Relaxed crystal structures

Ni3CoO4 (Pm-3m), relaxed in r2SCAN+U:
{"group": "Pm-3m", "cell": {"a": 4.203}, "sites": [["Co", "1a", 0, 0, 0], ["Ni", "3c", 0, 0.5, 0.5], ["O", "1b", 0.5, 0.5, 0.5], ["O", "3d", 0.5, 0, 0]]}

CoRu2O6 (P-31m), relaxed in r2SCAN+U:
{"group": "P-31m", "cell": {"a": 5.027, "c": 4.378}, "sites": [["Co", "1a", 0, 0, 0], ["Ru", "2d", "1/3", "2/3", 0.5], ["O", "6k", 0.3465, 0, 0.2597]]}

K2Co2O5 (R32), relaxed in r2SCAN+U:
{"group": "R32", "cell": {"a": 5.235, "c": 21.265}, "sites": [["K", "6c", 0, 0, 0.0997], ["Co", "6c", 0, 0, 0.3048], ["O", "6c", 0, 0, 0.2243], ["O", "9d", 0.356, 0, 0]]}
